Relaxed structures: CsY2Br7

In CsY2Br7, a fraction x of the Y atoms was replaced by Lu. Every composition used one cell of 10 atoms with 2 of these sites, and the atoms and the lattice relaxed.

CsY2Br7 (Cmmm), relaxed in r2SCAN (VASP):
{"group": "Cmmm", "cell": {"a": 8.969, "b": 14.506, "c": 5.594}, "sites": [["Br", "2c", 0, 0.5, 0.5], ["Br", "4i", 0, 0.2951, 0], ["Br", "8q", 0.1886, 0.1399, 0.5], ["Cs", "2a", 0, 0, 0], ["Y", "4j", 0, 0.3026, 0.5]]}

CsY2Br7 (Cmmm), relaxed in AM05 (VASP):
{"group": "Cmmm", "cell": {"a": 8.904, "b": 14.516, "c": 5.576}, "sites": [["Br", "2c", 0, 0.5, 0.5], ["Br", "4i", 0, 0.2977, 0], ["Br", "8q", 0.1881, 0.1413, 0.5], ["Cs", "2a", 0, 0, 0], ["Y", "4j", 0, 0.3031, 0.5]]}

CsY2Br7 (Cmmm), relaxed in mBEEF (VASP):
{"group": "Cmmm", "cell": {"a": 9.016, "b": 14.674, "c": 5.618}, "sites": [["Br", "2c", 0, 0.5, 0.5], ["Br", "4i", 0, 0.2983, 0], ["Br", "8q", 0.1885, 0.1414, 0.5], ["Cs", "2a", 0, 0, 0], ["Y", "4j", 0, 0.3033, 0.5]]}

CsYLuBr7 (Amm2), relaxed in PBEsol (GPAW):
{"group": "Amm2", "cell": {"a": 5.491, "b": 8.795, "c": 14.239}, "sites": [["Br", "2a", 0, 0, 0.2938], ["Br", "2a", 0, 0, 0.7039], ["Br", "2b", 0.5, 0, 0.5015], ["Br", "4e", 0.5, 0.1865, 0.8601], ["Br", "4e", 0.5, 0.1904, 0.1394], ["Cs", "2a", 0, 0, 0.0006], ["Lu", "2b", 0.5, 0, 0.6981], ["Y", "2b", 0.5, 0, 0.303]]}

CsYLuBr7 (Amm2), relaxed in AM05 (VASP):
{"group": "Amm2", "cell": {"a": 5.53, "b": 8.844, "c": 14.443}, "sites": [["Br", "2a", 0, 0, 0.2977], ["Br", "2a", 0, 0, 0.7013], ["Br", "2b", 0.5, 0, 0.5015], ["Br", "4e", 0.5, 0.1863, 0.858], ["Br", "4e", 0.5, 0.1903, 0.1412], ["Cs", "2a", 0, 0, 0.0002], ["Lu", "2b", 0.5, 0, 0.6973], ["Y", "2b", 0.5, 0, 0.3036]]}

CsYLuBr7 (Amm2), relaxed in HSE06 (VASP):
{"group": "Amm2", "cell": {"a": 5.564, "b": 8.904, "c": 14.524}, "sites": [["Br", "2a", 0, 0, 0.2971], ["Br", "2a", 0, 0, 0.7018], ["Br", "2b", 0.5, 0, 0.5012], ["Br", "4e", 0.5, 0.1869, 0.8583], ["Br", "4e", 0.5, 0.1901, 0.1411], ["Cs", "2a", 0, 0, 0.0003], ["Lu", "2b", 0.5, 0, 0.6973], ["Y", "2b", 0.5, 0, 0.3034]]}

CsLu2Br7 (Cmmm), relaxed in PBEsol (GPAW):
{"group": "Cmmm", "cell": {"a": 8.733, "b": 14.18, "c": 5.446}, "sites": [["Br", "2c", 0, 0.5, 0.5], ["Br", "4i", 0, 0.2964, 0], ["Br", "8q", 0.1885, 0.1401, 0.5], ["Cs", "2a", 0, 0, 0], ["Lu", "4j", 0, 0.3025, 0.5]]}

CsLu2Br7 (Cmmm), relaxed in mBEEF (VASP):
{"group": "Cmmm", "cell": {"a": 8.827, "b": 14.426, "c": 5.508}, "sites": [["Br", "2c", 0, 0.5, 0.5], ["Br", "4i", 0, 0.2996, 0], ["Br", "8q", 0.1894, 0.1423, 0.5], ["Cs", "2a", 0, 0, 0], ["Lu", "4j", 0, 0.302, 0.5]]}

CsLu2Br7 (Cmmm), relaxed in HSE06 (VASP):
{"group": "Cmmm", "cell": {"a": 8.849, "b": 14.466, "c": 5.524}, "sites": [["Br", "2c", 0, 0.5, 0.5], ["Br", "4i", 0, 0.2984, 0], ["Br", "8q", 0.1887, 0.1417, 0.5], ["Cs", "2a", 0, 0, 0], ["Lu", "4j", 0, 0.303, 0.5]]}
